Relaxed structures from a DFT study of the Ni vacancy at the 1/2⟨110⟩ edge dislocation in Ni (Fm-3m)

They can include metastable forms and reference structures, such as a clean host or a free molecule. Learned potentials proposed many of the starting structures, and made any amorphous part.

The defect in the dipole's cell (Ni743, net moment 478.1 μB), relaxed in RPBE with the first 504 atoms held:
743
Lattice="39.1815 0 0 0.065 24.6281 2.177 0 0 8.7077" pbc="T T T"
Ni 5.108 1.244 0.644
Ni 7.734 1.296 0.631
Ni 10.379 1.299 0.629
Ni 13.014 1.258 0.639
Ni 28.683 6.847 0.636
Ni 23.668 6.92 0.636
Ni 26.174 6.865 0.636
Ni 31.193 6.863 0.636
Ni 33.701 6.915 0.635
Ni 21.172 7.009 0.636
Ni 36.202 7.001 0.634
Ni 18.698 7.128 0.649
Ni 38.684 7.111 0.64
Ni 31.269 0.728 0.726
Ni 33.866 0.796 0.716
Ni 36.464 0.9 0.699
Ni 18.248 1.038 0.679
Ni 39.068 1.021 0.682
Ni 2.495 1.144 0.663
Ni 15.633 1.165 0.658
Ni 1.95 7.242 0.672
Ni 16.267 7.271 0.694
Ni 4.35 7.377 0.751
Ni 13.881 7.39 0.792
Ni 6.726 7.414 0.866
Ni 9.112 7.386 0.933
Ni 11.504 7.396 0.901
Ni 17.029 3.124 1.344
Ni 3.725 3.226 1.322
Ni 14.4 3.247 1.309
Ni 6.372 3.305 1.284
Ni 9.052 3.316 1.261
Ni 11.738 3.307 1.273
Ni 24.807 2.797 1.403
Ni 27.382 2.752 1.409
Ni 29.956 2.751 1.409
Ni 32.53 2.794 1.404
Ni 22.227 2.881 1.39
Ni 35.106 2.874 1.392
Ni 19.637 2.994 1.37
Ni 37.691 2.981 1.375
Ni 1.107 3.103 1.352
Ni 29.931 8.911 1.356
Ni 32.411 8.943 1.363
Ni 34.887 9.013 1.372
Ni 37.35 9.117 1.386
Ni 0.614 9.246 1.412
Ni 17.6 9.268 1.424
Ni 34.765 15.207 1.408
Ni 3.046 9.382 1.454
Ni 15.171 9.404 1.471
Ni 5.475 9.473 1.51
Ni 12.743 9.474 1.529
Ni 37.196 15.342 1.452
Ni 0.458 15.472 1.48
Ni 2.919 15.581 1.495
Ni 5.393 15.655 1.505
Ni 7.874 15.692 1.512
Ni 10.355 15.694 1.513
Ni 12.835 15.663 1.506
Ni 7.901 9.487 1.557
Ni 10.321 9.48 1.565
Ni 7.706 5.32 1.839
Ni 10.4 5.315 1.826
Ni 4.979 5.29 1.928
Ni 13.115 5.297 1.888
Ni 18.449 5.08 2.047
Ni 2.304 5.186 2.016
Ni 15.824 5.208 1.991
Ni 26.131 4.813 2.101
Ni 28.675 4.793 2.104
Ni 31.219 4.811 2.102
Ni 23.583 4.872 2.093
Ni 33.765 4.868 2.095
Ni 21.026 4.964 2.076
Ni 36.318 4.956 2.081
Ni 38.884 5.065 2.058
Ni 33.618 11.035 2.101
Ni 36.073 11.129 2.122
Ni 38.519 11.255 2.146
Ni 6.521 23.87 2.143
Ni 9.123 23.899 2.14
Ni 11.729 23.88 2.143
Ni 1.777 11.389 2.175
Ni 4.22 11.498 2.208
Ni 13.998 11.509 2.219
Ni 6.668 11.551 2.242
Ni 35.863 17.345 2.189
Ni 38.304 17.478 2.225
Ni 1.602 17.592 2.234
Ni 4.101 17.68 2.233
Ni 6.608 17.737 2.232
Ni 11.627 17.743 2.233
Ni 9.118 17.758 2.233
Ni 32.679 23.351 2.227
Ni 35.293 23.446 2.207
Ni 37.903 23.568 2.189
Ni 1.325 23.69 2.171
Ni 3.924 23.797 2.155
Ni 14.329 23.814 2.152
Ni 9.111 11.559 2.261
Ni 11.552 11.55 2.251
Ni 1.19 1.083 2.85
Ni 16.941 1.103 2.846
Ni 3.801 1.199 2.83
Ni 14.324 1.217 2.825
Ni 6.419 1.277 2.813
Ni 9.055 1.302 2.806
Ni 11.7 1.285 2.81
Ni 29.938 6.85 2.813
Ni 24.92 6.888 2.813
Ni 27.428 6.852 2.813
Ni 32.447 6.885 2.813
Ni 22.418 6.961 2.812
Ni 34.953 6.954 2.812
Ni 19.931 7.065 2.817
Ni 37.446 7.053 2.812
Ni 0.732 7.174 2.829
Ni 17.476 7.196 2.843
Ni 34.812 13.142 2.85
Ni 29.968 0.711 2.905
Ni 32.568 0.757 2.899
Ni 35.164 0.845 2.885
Ni 37.765 0.959 2.868
Ni 3.156 7.313 2.882
Ni 15.07 7.342 2.914
Ni 37.253 13.266 2.881
Ni 0.512 13.399 2.909
Ni 2.961 13.516 2.931
Ni 5.305 19.762 2.947
Ni 7.85 19.805 2.942
Ni 10.393 19.809 2.942
Ni 12.938 19.773 2.947
Ni 5.539 7.412 2.986
Ni 12.693 7.405 3.028
Ni 5.42 13.593 2.951
Ni 7.882 13.627 2.967
Ni 10.342 13.628 2.97
Ni 12.802 13.6 2.956
Ni 36.792 19.465 3.01
Ni 0.195 19.583 2.977
Ni 2.755 19.685 2.958
Ni 7.917 7.398 3.088
Ni 10.31 7.385 3.107
Ni 34.149 19.347 3.078
Ni 7.709 3.316 3.446
Ni 10.396 3.313 3.439
Ni 38.988 3.041 3.541
Ni 18.335 3.058 3.535
Ni 2.413 3.166 3.515
Ni 15.718 3.189 3.505
Ni 5.044 3.275 3.48
Ni 13.074 3.287 3.467
Ni 31.171 8.923 3.536
Ni 33.65 8.973 3.544
Ni 28.669 2.746 3.586
Ni 23.518 2.835 3.574
Ni 26.095 2.769 3.584
Ni 31.243 2.767 3.585
Ni 33.817 2.83 3.576
Ni 20.934 2.935 3.558
Ni 36.397 2.925 3.561
Ni 36.121 9.061 3.555
Ni 38.576 9.179 3.574
Ni 1.832 9.315 3.608
Ni 16.385 9.34 3.623
Ni 35.98 15.273 3.609
Ni 38.416 15.409 3.645
Ni 3.975 21.765 3.647
Ni 6.55 21.832 3.638
Ni 11.697 21.841 3.638
Ni 14.274 21.78 3.647
Ni 9.123 21.859 3.636
Ni 4.26 9.437 3.658
Ni 13.957 9.45 3.677
Ni 6.689 9.487 3.714
Ni 9.111 9.482 3.743
Ni 11.531 9.481 3.729
Ni 1.686 15.53 3.666
Ni 4.155 15.623 3.677
Ni 6.633 15.678 3.686
Ni 9.115 15.697 3.69
Ni 11.595 15.683 3.687
Ni 35.373 21.423 3.711
Ni 37.983 21.548 3.684
Ni 1.394 21.666 3.663
Ni 9.055 5.318 4.001
Ni 11.751 5.312 4.023
Ni 6.346 5.315 4.052
Ni 14.48 5.262 4.12
Ni 19.742 5.019 4.241
Ni 37.598 5.008 4.248
Ni 0.997 5.125 4.218
Ni 17.145 5.144 4.201
Ni 3.63 5.245 4.156
Ni 24.858 4.838 4.275
Ni 27.404 4.798 4.28
Ni 29.947 4.797 4.28
Ni 32.491 4.835 4.277
Ni 22.306 4.915 4.263
Ni 35.04 4.909 4.266
Ni 32.387 11.005 4.269
Ni 34.847 11.077 4.288
Ni 37.297 11.19 4.31
Ni 0.557 11.322 4.337
Ni 34.66 17.274 4.329
Ni 2.625 23.747 4.339
Ni 5.222 23.839 4.325
Ni 15.63 23.765 4.337
Ni 7.821 23.89 4.318
Ni 10.426 23.895 4.318
Ni 13.029 23.852 4.323
Ni 2.998 11.449 4.368
Ni 5.444 11.532 4.402
Ni 12.774 11.536 4.413
Ni 15.22 11.467 4.377
Ni 7.89 11.559 4.431
Ni 10.331 11.557 4.436
Ni 37.078 17.414 4.389
Ni 0.359 17.538 4.409
Ni 2.849 17.64 4.411
Ni 5.354 17.713 4.409
Ni 12.881 17.723 4.41
Ni 7.863 17.752 4.409
Ni 10.373 17.755 4.41
Ni 33.986 23.393 4.394
Ni 36.598 23.506 4.375
Ni 39.206 23.63 4.357
Ni 18.248 1.038 5.032
Ni 39.068 1.021 5.036
Ni 2.495 1.144 5.017
Ni 5.109 1.244 4.998
Ni 15.633 1.165 5.012
Ni 7.734 1.296 4.985
Ni 10.379 1.299 4.983
Ni 13.014 1.258 4.993
Ni 28.683 6.847 4.99
Ni 23.668 6.92 4.989
Ni 26.174 6.865 4.99
Ni 31.193 6.863 4.99
Ni 33.701 6.915 4.989
Ni 21.172 7.009 4.99
Ni 36.202 7.001 4.988
Ni 18.698 7.128 5.003
Ni 38.684 7.111 4.994
Ni 1.95 7.242 5.026
Ni 16.267 7.271 5.048
Ni 33.589 13.097 5.01
Ni 36.033 13.2 5.043
Ni 31.269 0.728 5.08
Ni 33.866 0.796 5.069
Ni 36.464 0.9 5.053
Ni 4.35 7.376 5.105
Ni 13.881 7.39 5.146
Ni 38.473 13.333 5.073
Ni 1.735 13.461 5.097
Ni 4.189 13.56 5.118
Ni 6.651 13.615 5.137
Ni 9.112 13.63 5.148
Ni 11.572 13.618 5.142
Ni 14.032 13.571 5.123
Ni 1.477 19.636 5.143
Ni 4.031 19.727 5.128
Ni 6.578 19.788 5.12
Ni 9.122 19.812 5.119
Ni 11.665 19.796 5.121
Ni 6.726 7.414 5.22
Ni 35.48 19.403 5.214
Ni 38.089 19.525 5.168
Ni 9.112 7.386 5.287
Ni 11.504 7.395 5.255
Ni 6.372 3.305 5.638
Ni 9.051 3.316 5.615
Ni 11.738 3.307 5.626
Ni 22.227 2.881 5.744
Ni 35.106 2.874 5.746
Ni 19.637 2.994 5.724
Ni 37.691 2.981 5.728
Ni 1.107 3.103 5.706
Ni 17.029 3.124 5.698
Ni 3.725 3.226 5.675
Ni 14.4 3.247 5.663
Ni 29.931 8.911 5.71
Ni 32.411 8.943 5.716
Ni 34.887 9.013 5.726
Ni 37.35 9.117 5.739
Ni 24.807 2.797 5.757
Ni 27.382 2.752 5.762
Ni 29.956 2.751 5.763
Ni 32.53 2.794 5.758
Ni 0.614 9.246 5.765
Ni 17.6 9.268 5.778
Ni 3.046 9.382 5.808
Ni 15.171 9.404 5.825
Ni 34.765 15.207 5.761
Ni 37.196 15.342 5.806
Ni 0.458 15.472 5.834
Ni 2.919 15.581 5.849
Ni 0.1 21.609 5.85
Ni 2.686 21.719 5.832
Ni 5.263 21.803 5.819
Ni 12.985 21.815 5.818
Ni 7.837 21.851 5.813
Ni 10.41 21.855 5.814
Ni 5.475 9.473 5.864
Ni 7.901 9.487 5.911
Ni 10.321 9.48 5.919
Ni 12.743 9.474 5.883
Ni 5.393 15.655 5.858
Ni 7.874 15.692 5.866
Ni 10.355 15.694 5.867
Ni 12.835 15.663 5.86
Ni 34.06 21.365 5.905
Ni 36.681 21.485 5.874
Ni 7.706 5.32 6.193
Ni 10.4 5.315 6.18
Ni 13.115 5.297 6.241
Ni 15.824 5.208 6.345
Ni 4.98 5.29 6.282
Ni 23.583 4.872 6.447
Ni 33.765 4.868 6.449
Ni 21.026 4.964 6.43
Ni 36.318 4.956 6.435
Ni 18.449 5.08 6.401
Ni 38.884 5.065 6.412
Ni 2.304 5.186 6.37
Ni 26.131 4.813 6.455
Ni 28.675 4.793 6.458
Ni 31.219 4.811 6.456
Ni 33.618 11.035 6.455
Ni 36.073 11.129 6.476
Ni 38.519 11.255 6.5
Ni 1.777 11.389 6.529
Ni 35.863 17.345 6.543
Ni 37.903 23.568 6.542
Ni 1.325 23.69 6.525
Ni 3.924 23.797 6.508
Ni 14.329 23.814 6.506
Ni 6.521 23.87 6.497
Ni 9.123 23.899 6.494
Ni 11.729 23.88 6.496
Ni 4.22 11.498 6.562
Ni 13.998 11.509 6.572
Ni 6.668 11.551 6.596
Ni 9.111 11.559 6.614
Ni 11.552 11.55 6.605
Ni 38.304 17.478 6.579
Ni 1.602 17.592 6.588
Ni 4.101 17.68 6.587
Ni 6.608 17.737 6.586
Ni 11.627 17.743 6.587
Ni 9.118 17.758 6.587
Ni 32.679 23.351 6.581
Ni 35.293 23.446 6.561
Ni 35.164 0.845 7.239
Ni 37.765 0.959 7.222
Ni 1.19 1.083 7.204
Ni 16.941 1.103 7.2
Ni 3.801 1.199 7.184
Ni 14.324 1.217 7.179
Ni 6.419 1.277 7.167
Ni 9.056 1.302 7.16
Ni 11.699 1.285 7.164
Ni 29.938 6.85 7.167
Ni 24.92 6.888 7.167
Ni 27.428 6.852 7.167
Ni 32.447 6.885 7.167
Ni 22.418 6.961 7.166
Ni 34.953 6.954 7.166
Ni 19.931 7.065 7.171
Ni 37.446 7.053 7.167
Ni 0.732 7.174 7.183
Ni 17.476 7.196 7.197
Ni 3.156 7.313 7.236
Ni 34.812 13.142 7.204
Ni 37.253 13.266 7.235
Ni 29.968 0.711 7.259
Ni 32.568 0.757 7.253
Ni 15.07 7.342 7.268
Ni 5.539 7.412 7.34
Ni 0.512 13.399 7.263
Ni 2.961 13.516 7.285
Ni 5.42 13.593 7.305
Ni 7.882 13.627 7.321
Ni 10.342 13.628 7.324
Ni 12.802 13.6 7.31
Ni 0.195 19.583 7.331
Ni 2.755 19.685 7.312
Ni 5.305 19.762 7.3
Ni 7.85 19.805 7.296
Ni 10.393 19.809 7.296
Ni 12.938 19.773 7.301
Ni 7.917 7.398 7.442
Ni 12.694 7.405 7.382
Ni 34.149 19.347 7.432
Ni 36.792 19.465 7.364
Ni 10.31 7.385 7.461
Ni 5.044 3.275 7.834
Ni 7.709 3.316 7.8
Ni 10.396 3.314 7.793
Ni 13.074 3.287 7.821
Ni 28.669 2.746 7.94
Ni 23.518 2.835 7.928
Ni 26.095 2.769 7.938
Ni 31.243 2.767 7.939
Ni 33.817 2.83 7.93
Ni 20.934 2.935 7.912
Ni 36.397 2.925 7.915
Ni 38.988 3.041 7.895
Ni 18.335 3.058 7.889
Ni 2.413 3.167 7.869
Ni 15.718 3.19 7.859
Ni 31.171 8.923 7.89
Ni 33.65 8.973 7.898
Ni 36.121 9.061 7.909
Ni 38.576 9.179 7.928
Ni 1.832 9.315 7.962
Ni 16.385 9.34 7.977
Ni 4.26 9.437 8.012
Ni 13.957 9.45 8.031
Ni 35.98 15.273 7.963
Ni 38.416 15.409 7.999
Ni 1.686 15.53 8.02
Ni 4.155 15.623 8.031
Ni 6.633 15.678 8.04
Ni 9.115 15.697 8.045
Ni 11.595 15.683 8.042
Ni 37.984 21.548 8.038
Ni 1.394 21.666 8.017
Ni 3.975 21.765 8.001
Ni 6.55 21.832 7.992
Ni 11.697 21.841 7.992
Ni 14.274 21.78 8.001
Ni 9.123 21.859 7.99
Ni 6.689 9.487 8.068
Ni 9.111 9.482 8.098
Ni 11.531 9.481 8.083
Ni 35.373 21.423 8.065
Ni 6.346 5.315 8.406
Ni 9.054 5.318 8.355
Ni 11.751 5.312 8.377
Ni 3.63 5.245 8.51
Ni 14.48 5.262 8.474
Ni 24.858 4.838 8.629
Ni 27.404 4.798 8.634
Ni 29.947 4.797 8.635
Ni 32.491 4.835 8.631
Ni 22.306 4.915 8.617
Ni 35.04 4.909 8.62
Ni 19.742 5.019 8.595
Ni 37.598 5.008 8.602
Ni 0.997 5.125 8.572
Ni 17.145 5.144 8.556
Ni 32.387 11.005 8.623
Ni 34.847 11.077 8.642
Ni 37.297 11.19 8.664
Ni 0.557 11.322 8.691
Ni 2.998 11.449 8.722
Ni 15.22 11.467 8.731
Ni 34.66 17.274 8.683
Ni 37.078 17.414 8.743
Ni 33.986 23.393 8.749
Ni 36.598 23.506 8.729
Ni 39.206 23.63 8.711
Ni 2.625 23.747 8.694
Ni 5.222 23.839 8.679
Ni 15.63 23.765 8.691
Ni 7.821 23.89 8.672
Ni 10.426 23.895 8.672
Ni 13.029 23.852 8.677
Ni 5.444 11.532 8.757
Ni 12.774 11.536 8.767
Ni 7.89 11.559 8.785
Ni 10.331 11.557 8.79
Ni 0.359 17.538 8.763
Ni 2.85 17.64 8.765
Ni 5.354 17.713 8.763
Ni 12.881 17.723 8.764
Ni 7.863 17.752 8.763
Ni 10.373 17.755 8.764
Ni 33.589 13.097 9.364
Ni 36.033 13.2 9.397
Ni 38.473 13.333 9.427
Ni 1.735 13.461 9.452
Ni 4.189 13.56 9.472
Ni 6.651 13.615 9.491
Ni 9.112 13.63 9.502
Ni 11.572 13.618 9.496
Ni 14.032 13.571 9.477
Ni 38.089 19.525 9.522
Ni 1.477 19.636 9.497
Ni 4.031 19.727 9.482
Ni 6.578 19.788 9.475
Ni 9.121 19.812 9.473
Ni 11.665 19.796 9.475
Ni 35.48 19.403 9.569
Ni 36.681 21.485 10.228
Ni 0.1 21.609 10.204
Ni 2.686 21.719 10.186
Ni 5.263 21.803 10.173
Ni 12.985 21.815 10.173
Ni 7.837 21.851 10.168
Ni 10.41 21.855 10.168
Ni 34.06 21.365 10.259
Ni 26.058 0.728 0.726
Ni 28.664 0.705 0.727
Ni 23.46 0.796 0.717
Ni 20.861 0.905 0.698
Ni 25.034 15.177 1.341
Ni 27.449 8.916 1.355
Ni 22.499 9.021 1.375
Ni 24.97 8.951 1.362
Ni 20.04 9.131 1.392
Ni 32.327 15.129 1.35
Ni 22.648 15.212 1.413
Ni 20.225 15.361 1.461
Ni 17.778 15.491 1.486
Ni 15.313 15.597 1.499
Ni 26.184 17.24 1.946
Ni 28.648 17.229 1.916
Ni 31.061 17.194 1.983
Ni 23.774 11.047 2.101
Ni 26.232 10.999 2.079
Ni 28.692 10.98 2.072
Ni 31.154 10.988 2.083
Ni 21.321 11.138 2.126
Ni 33.455 17.217 2.101
Ni 18.879 11.273 2.152
Ni 16.441 11.41 2.184
Ni 21.667 17.343 2.208
Ni 19.157 17.492 2.237
Ni 16.656 17.608 2.239
Ni 14.141 17.693 2.235
Ni 24.771 23.344 2.229
Ni 27.403 23.306 2.237
Ni 30.05 23.306 2.237
Ni 22.163 23.439 2.209
Ni 19.544 23.578 2.188
Ni 16.933 23.708 2.169
Ni 25.028 13.091 2.806
Ni 27.471 13.062 2.782
Ni 29.913 13.05 2.786
Ni 32.362 13.069 2.815
Ni 22.586 13.15 2.85
Ni 27.36 0.711 2.904
Ni 22.161 0.848 2.885
Ni 24.759 0.757 2.901
Ni 19.558 0.968 2.864
Ni 20.148 13.278 2.885
Ni 17.709 13.418 2.914
Ni 15.261 13.532 2.936
Ni 20.669 19.456 3.016
Ni 18.064 19.595 2.981
Ni 15.494 19.7 2.959
Ni 23.346 19.245 3.073
Ni 26.055 19.306 3.199
Ni 28.733 19.292 3.214
Ni 31.431 19.287 3.174
Ni 26.209 8.928 3.534
Ni 28.689 8.91 3.531
Ni 23.733 8.98 3.545
Ni 28.685 15.132 3.469
Ni 31.112 15.119 3.499
Ni 23.839 15.186 3.531
Ni 26.256 15.15 3.479
Ni 21.266 9.071 3.559
Ni 18.817 9.197 3.583
Ni 33.546 15.158 3.556
Ni 21.427 15.279 3.608
Ni 18.994 15.424 3.651
Ni 16.544 15.547 3.67
Ni 14.074 15.635 3.68
Ni 24.706 21.306 3.749
Ni 32.739 21.32 3.746
Ni 22.095 21.393 3.709
Ni 19.464 21.553 3.684
Ni 16.861 21.681 3.663
Ni 27.395 21.301 3.782
Ni 30.074 21.291 3.777
Ni 25.05 17.229 4.107
Ni 27.462 17.234 4.083
Ni 29.876 17.212 4.116
Ni 27.463 10.984 4.25
Ni 32.268 17.189 4.218
Ni 25.004 11.016 4.264
Ni 29.924 10.978 4.252
Ni 22.546 11.084 4.29
Ni 20.098 11.202 4.315
Ni 17.66 11.343 4.345
Ni 22.723 17.245 4.359
Ni 20.343 17.421 4.406
Ni 17.884 17.553 4.416
Ni 15.39 17.654 4.413
Ni 26.084 23.321 4.411
Ni 28.731 23.307 4.417
Ni 31.368 23.323 4.411
Ni 23.467 23.387 4.398
Ni 20.86 23.501 4.371
Ni 18.24 23.643 4.354
Ni 28.695 13.05 4.956
Ni 23.808 13.108 5.002
Ni 26.253 13.066 4.966
Ni 31.139 13.052 4.975
Ni 21.365 13.206 5.045
Ni 26.06 0.729 5.08
Ni 28.664 0.706 5.082
Ni 23.461 0.798 5.071
Ni 20.859 0.908 5.053
Ni 18.93 13.35 5.078
Ni 16.487 13.48 5.103
Ni 14.214 19.741 5.128
Ni 16.773 19.652 5.145
Ni 21.978 19.396 5.229
Ni 19.351 19.536 5.172
Ni 24.666 19.302 5.321
Ni 32.795 19.306 5.304
Ni 27.4 19.298 5.388
Ni 30.078 19.285 5.382
Ni 27.483 15.131 5.645
Ni 24.97 8.949 5.715
Ni 27.449 8.915 5.708
Ni 22.498 9.02 5.729
Ni 20.04 9.131 5.747
Ni 25.059 15.148 5.676
Ni 29.903 15.121 5.656
Ni 32.332 15.127 5.703
Ni 22.635 15.202 5.764
Ni 20.214 15.355 5.814
Ni 17.773 15.491 5.841
Ni 18.159 21.623 5.849
Ni 15.566 21.735 5.831
Ni 15.311 15.596 5.853
Ni 26.045 21.296 5.943
Ni 31.411 21.296 5.941
Ni 23.392 21.359 5.915
Ni 20.768 21.488 5.874
Ni 28.735 21.294 5.962
Ni 26.29 17.221 6.27
Ni 28.688 17.224 6.266
Ni 31.082 17.193 6.338
Ni 26.234 10.994 6.432
Ni 28.694 10.976 6.426
Ni 31.155 10.987 6.437
Ni 23.928 17.214 6.438
Ni 23.774 11.046 6.452
Ni 21.321 11.139 6.48
Ni 18.88 11.274 6.507
Ni 16.442 11.411 6.538
Ni 33.462 17.216 6.456
Ni 19.545 23.579 6.54
Ni 16.934 23.708 6.522
Ni 21.559 17.35 6.582
Ni 19.12 17.494 6.595
Ni 16.639 17.609 6.593
Ni 14.137 17.693 6.589
Ni 24.775 23.347 6.587
Ni 27.405 23.307 6.592
Ni 30.052 23.309 6.593
Ni 22.159 23.448 6.564
Ni 29.915 13.048 7.14
Ni 27.475 13.053 7.134
Ni 22.162 0.848 7.239
Ni 19.556 0.971 7.22
Ni 22.587 13.147 7.205
Ni 25.031 13.079 7.158
Ni 32.363 13.068 7.169
Ni 20.15 13.282 7.24
Ni 27.361 0.711 7.258
Ni 24.759 0.757 7.254
Ni 17.712 13.42 7.269
Ni 15.262 13.533 7.29
Ni 18.054 19.6 7.335
Ni 15.491 19.701 7.313
Ni 20.643 19.477 7.373
Ni 23.309 19.337 7.461
Ni 26.035 19.29 7.539
Ni 31.429 19.287 7.531
Ni 28.73 19.288 7.57
Ni 26.275 15.126 7.834
Ni 28.691 15.128 7.825
Ni 26.209 8.928 7.888
Ni 28.689 8.911 7.886
Ni 23.733 8.98 7.898
Ni 21.267 9.071 7.913
Ni 18.818 9.198 7.937
Ni 31.115 15.118 7.854
Ni 23.852 15.165 7.906
Ni 33.547 15.158 7.911
Ni 21.436 15.287 7.977
Ni 19.003 15.43 8.009
Ni 16.547 15.549 8.025
Ni 14.075 15.636 8.034
Ni 19.457 21.562 8.039
Ni 16.859 21.684 8.017
Ni 24.715 21.307 8.112
Ni 27.386 21.291 8.133
Ni 30.073 21.29 8.132
Ni 32.739 21.321 8.1
Ni 22.074 21.421 8.071
Ni 27.491 17.226 8.44
Ni 25.134 17.188 8.508
Ni 29.887 17.211 8.471
Ni 25.003 11.015 8.619
Ni 27.461 10.989 8.606
Ni 29.922 10.981 8.607
Ni 22.547 11.084 8.644
Ni 32.272 17.19 8.575
Ni 20.1 11.207 8.67
Ni 17.661 11.345 8.699
Ni 20.851 23.512 8.731
Ni 18.237 23.646 8.709
Ni 22.814 17.272 8.757
Ni 20.375 17.432 8.769
Ni 17.894 17.555 8.772
Ni 15.393 17.655 8.769
Ni 26.086 23.32 8.767
Ni 28.728 23.303 8.77
Ni 31.368 23.323 8.765
Ni 23.466 23.387 8.753
Ni 26.248 13.073 9.324
Ni 28.69 13.057 9.313
Ni 31.136 13.055 9.33
Ni 23.809 13.109 9.36
Ni 21.368 13.209 9.4
Ni 18.931 13.353 9.432
Ni 16.487 13.481 9.457
Ni 19.347 19.54 9.528
Ni 14.214 19.741 9.483
Ni 16.773 19.653 9.5
Ni 21.962 19.399 9.58
Ni 24.664 19.244 9.693
Ni 27.372 19.286 9.74
Ni 30.07 19.285 9.736
Ni 32.795 19.307 9.658
Ni 27.461 15.149 10.006
Ni 29.893 15.125 10.011
Ni 20.766 21.488 10.233
Ni 18.157 21.624 10.205
Ni 15.566 21.735 10.185
Ni 23.396 21.334 10.264
Ni 26.037 21.288 10.299
Ni 28.726 21.288 10.312
Ni 31.41 21.295 10.294
